Relaxed structures from a DFT study of Re on Mo's site beside an adatom of H in free-standing monolayer 2H-MoS2

They can include metastable forms and reference structures, such as a clean host or a free molecule. Learned potentials proposed many of the starting structures, and made any amorphous part.

A slab (HMo35ReS72, charge -2, net moment 2 μB), relaxed in r2SCAN+rVV10:
109
Lattice="19.0338 0 0 -9.5169 16.4837 0 0 0 19" pbc="T T F"
S 6.319 12.801 7.328
S 9.547 12.802 7.325
S 3.18 1.83 7.41
S 6.353 1.821 7.403
S 9.526 1.821 7.404
S 12.703 1.819 7.412
S 15.872 1.805 7.445
S -1.578 4.554 7.414
S 1.585 4.579 7.393
S 4.76 4.573 7.396
S 7.937 4.568 7.391
S 11.113 4.569 7.397
S 14.286 4.567 7.404
S -3.167 7.317 7.398
S -0.002 7.318 7.397
S 3.171 7.321 7.386
S 6.344 7.318 7.376
S 9.525 7.316 7.377
S 12.699 7.318 7.387
S -4.756 10.075 7.389
S -1.586 10.071 7.394
S 1.581 10.072 7.386
S 4.748 10.063 7.365
S 7.934 10.062 7.355
S 11.116 10.066 7.368
S -6.352 12.841 7.39
S -3.174 12.823 7.402
S 0 12.819 7.399
S 3.172 12.823 7.388
S -4.761 15.563 7.399
S -1.58 15.562 7.405
S 1.601 15.565 7.409
S 4.783 15.58 7.432
S 7.905 15.584 7.394
S 0.003 1.775 7.473
S -8.005 15.636 7.477
Mo 7.935 13.705 8.809
Mo 3.169 5.498 8.947
Mo 6.352 5.494 8.939
Mo 9.521 5.491 8.94
Mo 12.697 5.494 8.948
Mo -4.758 8.241 8.943
Mo -1.585 8.241 8.948
Mo 1.589 8.241 8.942
Mo 4.761 8.244 8.929
Mo 7.935 8.238 8.92
Mo 11.107 8.242 8.93
Mo -6.35 10.996 8.933
Mo -3.171 10.986 8.947
Mo -0.001 10.986 8.947
Mo 3.177 10.983 8.932
Mo 6.342 10.983 8.903
Mo 9.52 10.986 8.904
Mo 4.774 13.719 8.937
Mo 11.072 13.723 8.935
Mo 3.217 0.015 8.972
Mo -1.584 2.744 8.989
Mo 4.772 2.746 8.955
Mo 7.938 2.743 8.951
Mo 11.111 2.741 8.957
Mo 1.625 2.78 8.965
Mo 14.275 2.751 8.968
Mo -3.169 5.489 8.959
Mo 0.011 5.491 8.958
Mo -4.763 13.739 8.954
Mo -1.584 13.73 8.955
Mo 1.59 13.728 8.953
Mo -3.17 16.47 8.958
Mo 0.008 16.474 8.958
Mo 3.177 16.479 8.972
Mo 6.389 16.465 9.038
Re 9.351 16.453 9.045
S 6.395 12.832 10.449
S 0.032 1.838 10.521
S 3.191 1.843 10.519
S 6.356 1.828 10.507
S 9.521 1.827 10.507
S 12.691 1.83 10.521
S 15.849 1.86 10.546
S -1.577 4.586 10.523
S 1.597 4.599 10.521
S 4.767 4.587 10.498
S 7.936 4.582 10.495
S 11.105 4.583 10.5
S 14.274 4.589 10.514
S -3.172 7.331 10.501
S 0.004 7.331 10.5
S 3.182 7.334 10.492
S 6.352 7.334 10.482
S 9.517 7.331 10.482
S 12.687 7.332 10.493
S -4.769 10.077 10.493
S -1.585 10.071 10.501
S 1.594 10.073 10.493
S 4.772 10.078 10.479
S 7.933 10.077 10.458
S 11.093 10.081 10.477
S -6.371 12.825 10.491
S -3.176 12.814 10.504
S 0.003 12.811 10.506
S 3.189 12.806 10.492
S 9.469 12.829 10.458
S 4.748 15.533 10.527
S -7.971 15.587 10.489
S -4.749 15.554 10.526
S -1.58 15.559 10.51
S 1.588 15.555 10.514
S 7.911 15.725 10.817
H 17.469 0.362 11.675

A slab (HMo35ReS72, charge -2), relaxed in HSE06:
109
Lattice="18.902 0 0 -9.451 16.3696 0 0 0 19" pbc="T T F"
S 4.701 9.992 7.348
S 7.874 9.998 7.337
S 6.238 12.696 7.298
S 9.487 12.723 7.307
S 7.799 15.453 7.34
S 3.186 1.838 7.401
S 6.324 1.81 7.392
S 9.467 1.81 7.393
S 12.619 1.804 7.405
S 15.775 1.776 7.447
S -1.563 4.504 7.412
S 7.888 4.543 7.38
S 11.044 4.538 7.387
S 14.197 4.528 7.401
S 1.578 4.564 7.374
S 4.734 4.556 7.385
S -3.146 7.262 7.39
S -0.009 7.264 7.391
S 3.142 7.278 7.372
S 6.301 7.274 7.362
S 9.464 7.272 7.364
S 12.614 7.27 7.378
S -4.729 10.012 7.379
S -1.586 10.001 7.384
S 1.556 9.999 7.372
S 11.04 10.004 7.356
S -3.165 12.739 7.394
S -0.013 12.729 7.386
S 3.129 12.73 7.37
S -6.323 12.773 7.383
S -4.727 15.465 7.384
S -1.573 15.453 7.392
S 1.578 15.454 7.396
S 4.737 15.472 7.428
S 0.042 1.742 7.503
S -7.994 15.585 7.513
Mo 7.845 13.595 8.762
Mo 4.761 2.74 8.937
Mo 7.894 2.728 8.933
Mo 11.038 2.722 8.941
Mo -3.14 5.449 8.947
Mo 0.008 5.45 8.946
Mo 3.147 5.475 8.93
Mo 6.313 5.468 8.92
Mo 9.462 5.46 8.921
Mo 12.613 5.456 8.933
Mo -4.726 8.188 8.928
Mo -1.58 8.185 8.934
Mo 1.571 8.187 8.924
Mo 4.723 8.191 8.909
Mo 7.88 8.189 8.898
Mo 11.032 8.191 8.912
Mo -6.31 10.931 8.917
Mo -3.159 10.914 8.932
Mo -0.01 10.908 8.929
Mo 3.138 10.906 8.911
Mo 6.284 10.903 8.876
Mo 9.448 10.917 8.879
Mo -1.58 13.637 8.939
Mo 1.565 13.629 8.934
Mo 4.715 13.615 8.912
Mo -4.741 13.655 8.94
Mo 10.984 13.653 8.921
Mo -3.143 16.355 8.942
Mo 0.002 16.359 8.941
Mo 3.22 0.048 8.958
Mo -1.549 2.717 8.985
Mo 14.18 2.721 8.958
Mo 1.674 2.797 8.954
Mo 6.341 16.317 9.037
Re 9.152 16.308 9.048
Mo 3.138 16.359 8.957
S 7.871 10.018 10.426
S 6.336 12.741 10.412
S 9.384 12.757 10.419
S -7.947 15.526 10.445
S 0.085 1.813 10.482
S 3.202 1.85 10.498
S 6.328 1.818 10.483
S 9.46 1.815 10.484
S 12.602 1.812 10.499
S 15.741 1.84 10.532
S -1.561 4.544 10.509
S 1.595 4.586 10.512
S 4.744 4.571 10.472
S 7.887 4.558 10.469
S 11.032 4.553 10.476
S 14.181 4.551 10.492
S -3.152 7.279 10.482
S 0.001 7.281 10.478
S 3.157 7.293 10.468
S 6.309 7.293 10.455
S 9.452 7.29 10.456
S 12.599 7.285 10.471
S -4.743 10.014 10.471
S -1.584 10.004 10.479
S 1.573 10.003 10.469
S 4.729 10.012 10.45
S 11.009 10.023 10.45
S -3.165 12.73 10.481
S -0.007 12.72 10.483
S 3.151 12.712 10.466
S -6.344 12.754 10.469
S 1.564 15.441 10.493
S 4.692 15.411 10.503
S -4.713 15.455 10.512
S -1.572 15.451 10.489
S 7.807 15.606 10.893
H 17.318 0.362 11.702

A slab (HMo35ReS72, charge +2), relaxed in HSE06:
109
Lattice="18.902 0 0 -9.451 16.3696 0 0 0 19" pbc="T T F"
S 0 1.799 7.345
S 3.148 1.817 7.327
S 6.293 1.816 7.32
S 9.44 1.815 7.32
S 12.587 1.815 7.331
S 15.728 1.816 7.334
S -1.585 4.529 7.33
S 1.568 4.537 7.325
S 4.72 4.541 7.32
S 7.867 4.541 7.319
S 11.013 4.541 7.32
S 14.161 4.542 7.324
S -3.162 7.264 7.321
S -0.01 7.264 7.321
S 3.142 7.266 7.321
S 6.293 7.267 7.32
S 9.44 7.267 7.32
S 12.589 7.268 7.32
S -4.741 9.998 7.321
S -1.587 9.996 7.32
S 1.567 9.997 7.322
S 4.718 9.993 7.327
S 7.866 9.992 7.331
S 11.014 9.992 7.324
S -6.321 12.732 7.33
S -3.165 12.728 7.321
S -0.009 12.728 7.322
S 3.146 12.729 7.332
S 6.294 12.717 7.339
S 9.437 12.712 7.334
S -7.892 15.47 7.345
S -4.737 15.459 7.325
S -1.587 15.457 7.321
S 1.563 15.458 7.327
S 4.71 15.461 7.339
S 7.877 15.46 7.403
Re 0.032 0.018 8.901
Mo 3.147 -0.001 8.883
Mo 6.29 -0.001 8.871
Mo 15.699 0.024 8.903
Mo 1.573 2.725 8.883
Mo 4.723 2.726 8.873
Mo 7.866 2.724 8.87
Mo 11.011 2.726 8.874
Mo 14.159 2.733 8.883
Mo 17.32 2.711 8.885
Mo -0.008 5.445 8.873
Mo 3.144 5.447 8.871
Mo 6.293 5.45 8.87
Mo 9.44 5.45 8.87
Mo 15.738 5.446 8.873
Mo 12.587 5.452 8.871
Mo -1.586 8.175 8.868
Mo 1.566 8.175 8.869
Mo 4.717 8.173 8.872
Mo 7.866 8.172 8.874
Mo 11.015 8.174 8.871
Mo 14.164 8.177 8.869
Mo -3.164 10.907 8.868
Mo -0.01 10.906 8.869
Mo 3.142 10.904 8.875
Mo 6.288 10.897 8.884
Mo 9.447 10.895 8.883
Mo 12.586 10.906 8.873
Mo -4.738 13.639 8.873
Mo -1.588 13.637 8.869
Mo 1.563 13.638 8.875
Mo 4.72 13.638 8.887
Mo 7.871 13.583 8.903
Mo 11.008 13.643 8.885
Mo -0.014 16.368 8.872
Mo 3.131 16.366 8.884
S 7.879 15.461 10.334
S 0.007 1.825 10.433
S 3.159 1.823 10.431
S 6.297 1.816 10.422
S 9.436 1.816 10.422
S 12.576 1.822 10.429
S 15.723 1.844 10.445
S -1.585 4.542 10.424
S 1.572 4.549 10.425
S 4.722 4.544 10.422
S 7.867 4.541 10.419
S 11.011 4.544 10.422
S 14.158 4.554 10.427
S -3.162 7.269 10.418
S -0.011 7.269 10.418
S 3.141 7.266 10.419
S 6.291 7.263 10.422
S 9.442 7.263 10.422
S 12.59 7.269 10.42
S -4.736 9.996 10.418
S -1.587 9.996 10.416
S 1.562 9.994 10.419
S 4.709 9.984 10.426
S 7.867 9.98 10.429
S 11.024 9.983 10.427
S -6.309 12.725 10.424
S -3.161 12.725 10.418
S -0.014 12.725 10.419
S 3.134 12.722 10.425
S 6.274 12.698 10.443
S 9.458 12.693 10.445
S -7.867 15.462 10.433
S -4.725 15.455 10.425
S -1.588 15.456 10.419
S 1.55 15.455 10.426
S 4.683 15.454 10.443
H 8 15.533 11.681

A slab (HMo35ReS72, charge +1, net moment 1 μB), relaxed in HSE06:
109
Lattice="18.902 0 0 -9.451 16.3696 0 0 0 19" pbc="T T F"
S 0 1.831 7.34
S 3.161 1.825 7.342
S -7.865 15.453 7.341
S 6.31 1.821 7.352
S 9.458 1.82 7.366
S 12.607 1.818 7.386
S 15.742 1.793 7.41
S -1.583 4.533 7.376
S 11.029 4.547 7.374
S 14.174 4.538 7.384
S 1.575 4.554 7.351
S 4.732 4.554 7.352
S 7.882 4.55 7.362
S -3.156 7.268 7.374
S -0.005 7.272 7.364
S 3.152 7.278 7.36
S 6.306 7.28 7.366
S 9.452 7.278 7.374
S 12.598 7.273 7.377
S -4.734 10.002 7.374
S -1.58 10 7.367
S 1.576 10.004 7.366
S 4.73 10.008 7.375
S 7.878 10.008 7.386
S 11.018 10.006 7.384
S -6.317 12.732 7.376
S -3.155 12.729 7.364
S 0.001 12.732 7.366
S 3.157 12.736 7.38
S 6.315 12.744 7.413
S 9.424 12.736 7.41
S -4.719 15.456 7.351
S -1.572 15.46 7.36
S 1.582 15.462 7.375
S 4.744 15.466 7.413
S 7.88 15.463 7.463
Re 0.06 0.035 8.844
Mo 3.157 0.003 8.892
Mo 6.3 0.003 8.902
Mo 9.448 0.001 8.914
Mo 12.594 0.003 8.937
Mo 1.581 2.732 8.892
Mo 4.732 2.732 8.896
Mo 7.877 2.729 8.908
Mo 11.025 2.729 8.925
Mo 14.174 2.727 8.944
Mo 17.328 2.714 8.931
Mo 0.002 5.45 8.91
Mo 3.152 5.454 8.902
Mo 6.303 5.457 8.908
Mo 9.451 5.456 8.919
Mo 12.6 5.455 8.927
Mo 15.751 5.45 8.926
Mo -1.577 8.181 8.915
Mo 1.574 8.181 8.91
Mo 4.725 8.181 8.914
Mo 7.876 8.182 8.925
Mo 11.025 8.183 8.927
Mo 14.174 8.183 8.923
Mo -3.155 10.913 8.915
Mo -0.003 10.911 8.913
Mo 3.148 10.91 8.921
Mo 6.299 10.905 8.937
Mo 9.449 10.911 8.944
Mo 12.596 10.915 8.926
Mo -4.73 13.646 8.91
Mo -1.579 13.642 8.91
Mo 1.572 13.64 8.921
Mo 4.719 13.637 8.947
Mo 11.015 13.65 8.931
Mo 7.869 13.635 8.999
Mo 6.292 16.366 8.999
S 0.019 1.791 10.433
S 3.159 1.824 10.44
S -7.89 15.49 10.433
S 6.299 1.821 10.451
S 9.442 1.819 10.464
S 12.588 1.824 10.485
S 15.751 1.844 10.505
S -1.566 4.544 10.468
S 1.581 4.54 10.451
S 4.727 4.544 10.451
S 7.872 4.545 10.46
S 11.021 4.548 10.472
S 14.174 4.555 10.481
S -3.149 7.274 10.469
S 0.001 7.27 10.459
S 3.148 7.267 10.456
S 6.297 7.268 10.464
S 9.449 7.27 10.472
S 12.601 7.275 10.475
S -4.725 10.005 10.47
S -1.578 10.002 10.462
S 1.569 9.996 10.462
S 4.715 9.989 10.471
S 7.873 9.989 10.485
S 11.032 9.997 10.481
S -6.299 12.741 10.468
S -3.154 12.735 10.459
S -0.009 12.729 10.462
S 3.133 12.721 10.479
S 6.275 12.697 10.5
S 9.473 12.718 10.506
S -4.728 15.468 10.451
S -1.583 15.462 10.456
S 1.557 15.458 10.471
S 4.683 15.454 10.5
S 7.757 15.391 10.688
H 6.915 14.905 11.66

A slab (HMo35ReS72, charge +1, net moment 1 μB), relaxed in HSE06:
109
Lattice="18.902 0 0 -9.451 16.3696 0 0 0 19" pbc="T T F"
S -7.816 15.447 7.342
S 4.688 15.464 7.349
S -0.007 1.793 7.395
S 3.161 1.814 7.364
S 6.303 1.82 7.354
S 9.443 1.821 7.354
S 12.58 1.821 7.364
S 15.721 1.848 7.366
S -1.58 4.543 7.36
S 1.575 4.531 7.361
S 4.726 4.546 7.356
S 7.872 4.551 7.354
S 11.017 4.552 7.355
S 14.162 4.557 7.359
S -3.152 7.272 7.355
S 0.002 7.266 7.357
S 3.152 7.27 7.357
S 6.301 7.278 7.355
S 9.446 7.28 7.355
S 12.596 7.28 7.354
S -4.724 10 7.354
S -1.572 9.997 7.354
S 1.579 9.999 7.355
S 4.729 10.005 7.36
S 7.877 10.009 7.365
S 11.026 10.004 7.357
S -6.292 12.726 7.362
S -3.143 12.725 7.353
S 0.003 12.727 7.354
S 3.155 12.734 7.366
S 6.308 12.741 7.368
S 9.454 12.731 7.364
S -4.702 15.454 7.356
S -1.572 15.456 7.353
S 1.56 15.458 7.356
S 7.902 15.522 7.466
Mo 6.312 -0.001 8.904
Mo 9.443 0 8.904
Mo 15.626 0.048 8.929
Mo 1.584 2.721 8.915
Mo 4.733 2.728 8.907
Mo 7.872 2.732 8.903
Mo 11.01 2.735 8.906
Mo 14.147 2.746 8.914
Mo 17.289 2.742 8.917
Mo -0.001 5.447 8.908
Mo 3.15 5.45 8.905
Mo 6.299 5.459 8.903
Mo 9.445 5.462 8.903
Mo 12.589 5.466 8.904
Mo 15.747 5.459 8.907
Mo -1.575 8.179 8.903
Mo 1.577 8.18 8.903
Mo 4.727 8.183 8.905
Mo 7.874 8.186 8.906
Mo 11.022 8.187 8.904
Mo 14.175 8.184 8.902
Mo -6.297 10.906 8.905
Mo -3.147 10.908 8.902
Mo 0.003 10.908 8.902
Mo 3.151 10.909 8.907
Mo 6.299 10.917 8.914
Mo 9.461 10.913 8.913
Mo -7.859 13.645 8.915
Mo -4.71 13.636 8.906
Mo -1.572 13.636 8.903
Mo 1.57 13.641 8.906
Mo 7.887 13.605 8.925
Mo 4.727 13.651 8.917
Re -9.281 16.345 8.928
Mo -6.266 16.354 8.915
Mo 3.121 16.364 8.914
S 7.905 15.528 10.312
S 0.002 1.81 10.446
S -1.572 9.997 10.45
S 3.171 1.819 10.46
S 6.307 1.82 10.455
S 9.44 1.822 10.453
S 12.57 1.826 10.458
S 15.711 1.868 10.474
S 1.578 4.541 10.457
S 4.729 4.548 10.453
S -1.581 4.555 10.462
S 7.872 4.551 10.452
S 11.015 4.555 10.453
S 14.158 4.567 10.457
S -3.152 7.277 10.453
S 0.001 7.271 10.451
S 3.151 7.271 10.452
S 6.3 7.275 10.454
S 9.448 7.277 10.453
S 12.597 7.28 10.452
S -4.72 9.998 10.452
S 1.575 9.998 10.452
S 4.723 9.998 10.456
S 7.877 9.999 10.457
S 11.033 9.997 10.458
S -6.283 12.72 10.455
S -3.14 12.723 10.453
S -0.001 12.725 10.453
S 3.145 12.728 10.454
S 6.295 12.727 10.468
S 9.468 12.718 10.47
S -7.794 15.436 10.497
S -4.691 15.451 10.459
S -1.572 15.455 10.454
S 1.55 15.456 10.459
S 4.666 15.455 10.49
H 8.029 15.529 11.658

A slab (HMo35ReS72), relaxed in HSE06:
109
Lattice="18.902 0 0 -9.451 16.3696 0 0 0 19" pbc="T T F"
S 3.135 1.811 7.444
S 6.289 1.813 7.436
S 9.448 1.813 7.435
S 12.604 1.814 7.444
S -1.578 4.542 7.439
S 1.567 4.543 7.435
S 4.716 4.538 7.428
S 7.87 4.537 7.423
S 11.025 4.537 7.426
S 14.176 4.542 7.432
S -3.15 7.272 7.425
S -0.003 7.274 7.426
S 3.144 7.272 7.42
S 6.292 7.264 7.41
S 9.451 7.263 7.408
S 12.604 7.267 7.416
S -4.721 10.001 7.416
S -1.576 10.006 7.425
S 1.571 10.007 7.421
S 4.715 9.999 7.404
S 7.872 9.988 7.39
S 11.036 9.987 7.398
S -6.298 12.733 7.416
S -3.154 12.737 7.432
S 0 12.739 7.433
S 3.154 12.743 7.427
S 6.281 12.725 7.372
S 9.496 12.695 7.356
S -4.756 15.465 7.445
S -1.584 15.462 7.438
S 1.585 15.466 7.446
S -0.015 1.797 7.479
S 15.753 1.807 7.471
S -7.938 15.481 7.483
S 4.753 15.479 7.467
S 7.892 15.512 7.482
Mo 7.911 13.605 8.838
Mo 7.872 8.177 8.948
Mo 6.301 10.912 8.935
Mo 9.452 10.898 8.932
Mo 3.124 0.003 9.001
Mo 9.447 0 8.986
Mo 12.609 0.005 9.001
Mo -1.579 2.745 9.008
Mo 1.573 2.737 8.994
Mo 4.716 2.726 8.984
Mo 7.869 2.725 8.978
Mo 11.022 2.726 8.983
Mo 14.167 2.739 8.993
Mo -0.004 5.461 8.982
Mo 3.146 5.458 8.975
Mo 6.295 5.453 8.967
Mo 9.446 5.452 8.966
Mo 12.598 5.458 8.972
Mo 15.748 5.459 8.981
Mo -1.577 8.187 8.972
Mo 1.574 8.187 8.969
Mo 4.724 8.185 8.959
Mo 11.025 8.178 8.956
Mo 14.174 8.184 8.966
Mo -3.154 10.912 8.972
Mo -0.001 10.915 8.974
Mo 3.153 10.914 8.963
Mo 12.6 10.908 8.957
Mo -4.737 13.638 8.979
Mo -1.579 13.642 8.982
Mo 1.579 13.64 8.982
Mo 4.739 13.641 8.973
Mo 11.009 13.602 8.959
Mo -3.165 16.368 8.986
Mo 15.773 0.015 9.062
Re 18.856 0.039 9.068
S 3.147 1.823 10.546
S 6.295 1.819 10.53
S 9.444 1.82 10.53
S 12.592 1.827 10.543
S -1.579 4.572 10.541
S 1.576 4.565 10.533
S 4.724 4.552 10.523
S 7.871 4.55 10.518
S 11.019 4.553 10.521
S 14.166 4.565 10.532
S -3.156 7.284 10.52
S 0 7.286 10.522
S 3.154 7.284 10.515
S 6.301 7.279 10.505
S 9.445 7.278 10.504
S 12.594 7.281 10.513
S -4.734 10.002 10.513
S -1.578 10.005 10.52
S 1.58 10.006 10.516
S 4.739 10.012 10.502
S 7.873 10.003 10.481
S 11.016 10.001 10.498
S -6.317 12.716 10.514
S -3.157 12.727 10.525
S 0 12.729 10.527
S 3.165 12.725 10.518
S 9.412 12.722 10.484
S 6.363 12.753 10.47
S -7.904 15.428 10.531
S -4.742 15.453 10.534
S -1.584 15.459 10.53
S 1.572 15.457 10.535
S 0.004 1.856 10.559
S 15.732 1.864 10.563
S 4.717 15.437 10.552
S 7.894 15.656 10.788
H 17.374 0.396 11.644

A slab (HMo35ReS72), relaxed in HSE06:
109
Lattice="18.902 0 0 -9.451 16.3696 0 0 0 19" pbc="T T F"
S 3.165 1.827 7.347
S -0.015 1.868 7.328
S -7.84 15.422 7.328
S 6.316 1.821 7.374
S 9.465 1.821 7.399
S 12.616 1.818 7.422
S 15.746 1.784 7.449
S -1.586 4.547 7.397
S 11.035 4.548 7.411
S 14.18 4.535 7.422
S 1.577 4.566 7.364
S 4.735 4.559 7.374
S 7.888 4.553 7.393
S -3.154 7.273 7.408
S -0.002 7.282 7.39
S 3.155 7.285 7.388
S 6.31 7.286 7.399
S 9.457 7.282 7.411
S 12.602 7.275 7.415
S -4.729 10.001 7.408
S -1.575 10.003 7.398
S 1.58 10.009 7.398
S 4.735 10.014 7.408
S 7.883 10.015 7.422
S 11.018 10.012 7.422
S -6.306 12.722 7.397
S -3.146 12.726 7.39
S 0.008 12.733 7.398
S 3.164 12.739 7.416
S 9.418 12.744 7.449
S -4.708 15.451 7.364
S -1.564 15.459 7.388
S 1.59 15.462 7.408
S 6.325 12.758 7.46
S 4.761 15.467 7.46
S 7.869 15.456 7.472
Re 0.071 0.041 8.769
Mo 6.301 0.001 8.923
Mo 9.452 0.001 8.945
Mo -1.567 2.727 8.943
Mo 1.577 2.733 8.889
Mo 4.731 2.731 8.91
Mo 7.879 2.729 8.935
Mo 0.005 5.457 8.93
Mo 3.152 5.455 8.923
Mo 6.304 5.458 8.935
Mo -1.573 8.185 8.947
Mo 1.577 8.184 8.939
Mo 4.727 8.184 8.945
Mo -3.149 10.914 8.947
Mo 0.001 10.913 8.945
Mo -7.873 13.648 8.943
Mo -4.723 13.644 8.93
Mo -1.574 13.642 8.939
Mo -6.295 16.368 8.889
Mo 12.598 0.003 8.971
Mo 11.03 2.729 8.959
Mo 14.18 2.724 8.981
Mo -3.145 5.456 8.957
Mo 9.454 5.458 8.953
Mo 12.605 5.457 8.963
Mo -4.723 8.186 8.959
Mo 7.879 8.187 8.959
Mo 11.029 8.187 8.963
Mo -6.298 10.917 8.957
Mo 3.15 10.913 8.955
Mo 6.303 10.908 8.971
Mo 9.449 10.918 8.981
Mo 1.576 13.641 8.955
Mo 4.719 13.637 8.989
Mo 7.868 13.665 9.056
Mo 6.318 16.35 9.056
S 0.015 1.745 10.414
S 3.147 1.816 10.438
S -7.932 15.509 10.414
S 6.292 1.82 10.47
S 9.443 1.819 10.493
S 12.594 1.822 10.521
S 15.774 1.849 10.536
S -1.555 4.544 10.49
S 1.579 4.528 10.464
S 4.723 4.539 10.47
S 7.871 4.544 10.488
S 11.024 4.548 10.506
S 14.183 4.554 10.514
S -3.142 7.277 10.503
S 0.007 7.269 10.486
S 3.149 7.264 10.482
S 6.297 7.268 10.493
S 9.452 7.272 10.506
S 12.606 7.277 10.51
S -4.719 10.009 10.503
S -1.573 10.005 10.494
S 1.572 9.997 10.493
S 4.717 9.99 10.504
S 7.875 9.995 10.521
S 11.036 10.005 10.514
S -6.293 12.75 10.49
S -3.152 12.74 10.486
S -0.007 12.731 10.493
S 3.132 12.721 10.516
S 6.277 12.696 10.538
S 9.489 12.735 10.536
S -4.74 15.472 10.464
S -1.585 15.464 10.482
S 1.56 15.459 10.504
S 4.683 15.456 10.538
S 7.712 15.365 10.833
H 6.765 14.817 11.672

A slab (HMo35ReS72, charge -2), relaxed in HSE06:
109
Lattice="18.902 0 0 -9.451 16.3696 0 0 0 19" pbc="T T F"
S -0.02 1.874 7.243
S -7.837 15.414 7.243
S 3.158 1.823 7.272
S 6.31 1.816 7.309
S 9.46 1.818 7.338
S -1.596 4.538 7.325
S 14.178 4.546 7.343
S 1.571 4.567 7.295
S 4.728 4.556 7.309
S 7.883 4.551 7.331
S 11.036 4.556 7.347
S -3.153 7.273 7.341
S -0.006 7.281 7.324
S 3.151 7.288 7.325
S 6.305 7.283 7.338
S 9.463 7.279 7.347
S 12.608 7.279 7.345
S -4.728 10.002 7.341
S -1.574 10.004 7.334
S 1.582 10.014 7.341
S 4.732 10.022 7.347
S 11.026 10.005 7.343
S -6.319 12.718 7.325
S -3.148 12.723 7.324
S 0.013 12.732 7.341
S -4.71 15.446 7.295
S -1.564 15.454 7.325
S 1.595 15.456 7.347
S 7.921 15.486 7.269
S 15.726 1.717 7.424
S 12.603 1.824 7.359
S 7.881 10.002 7.359
S 3.187 12.753 7.369
S 6.351 12.772 7.424
S 9.349 12.76 7.424
S 4.786 15.484 7.424
Re 0.064 0.037 8.672
Mo 1.569 2.729 8.812
Mo 4.721 2.726 8.841
Mo -6.302 16.364 8.812
Mo 12.573 0.029 8.914
Mo 7.87 2.726 8.87
Mo 11.024 2.738 8.893
Mo 17.331 2.717 8.863
Mo 14.144 2.758 8.914
Mo -3.15 5.453 8.888
Mo -0.005 5.452 8.859
Mo 3.145 5.453 8.855
Mo 6.296 5.452 8.87
Mo 9.453 5.457 8.887
Mo 12.614 5.467 8.896
Mo -4.722 8.187 8.891
Mo -1.575 8.186 8.88
Mo 1.572 8.182 8.874
Mo 4.72 8.19 8.882
Mo 7.884 8.177 8.893
Mo 11.042 8.19 8.896
Mo -6.303 10.915 8.888
Mo -3.149 10.912 8.88
Mo -0.002 10.912 8.884
Mo 3.153 10.915 8.899
Mo 6.311 10.874 8.914
Mo 9.461 10.869 8.914
Mo -4.732 13.639 8.859
Mo -1.579 13.639 8.874
Mo 1.578 13.643 8.899
Mo 4.735 13.646 8.947
Mo 11.018 13.65 8.863
Mo -3.155 16.366 8.856
Mo 0.002 16.362 8.882
Mo 7.826 13.86 9.014
Mo 6.466 16.216 9.014
S 0.001 1.734 10.329
S -7.948 15.503 10.329
S 3.133 1.809 10.365
S 6.283 1.815 10.401
S 9.438 1.819 10.426
S 15.761 1.8 10.436
S -1.564 4.527 10.415
S 1.568 4.521 10.391
S 4.713 4.533 10.401
S 7.866 4.541 10.42
S 11.026 4.557 10.437
S -3.141 7.275 10.433
S 0 7.263 10.417
S 3.144 7.262 10.415
S 6.295 7.263 10.426
S 9.46 7.269 10.437
S 12.612 7.281 10.444
S -4.721 10.011 10.433
S -1.576 10.003 10.428
S 1.569 9.996 10.43
S 4.717 9.992 10.448
S -3.161 12.738 10.417
S -0.009 12.73 10.43
S 9.44 12.749 10.436
S -6.312 12.752 10.415
S -4.752 15.466 10.391
S -1.589 15.46 10.415
S 1.561 15.458 10.448
S 12.584 1.834 10.453
S 14.183 4.567 10.458
S 7.881 9.981 10.453
S 11.047 9.999 10.458
S 3.145 12.729 10.463
S 6.297 12.684 10.489
S 4.682 15.481 10.489
S 7.739 15.381 10.963
H 6.776 14.825 11.757
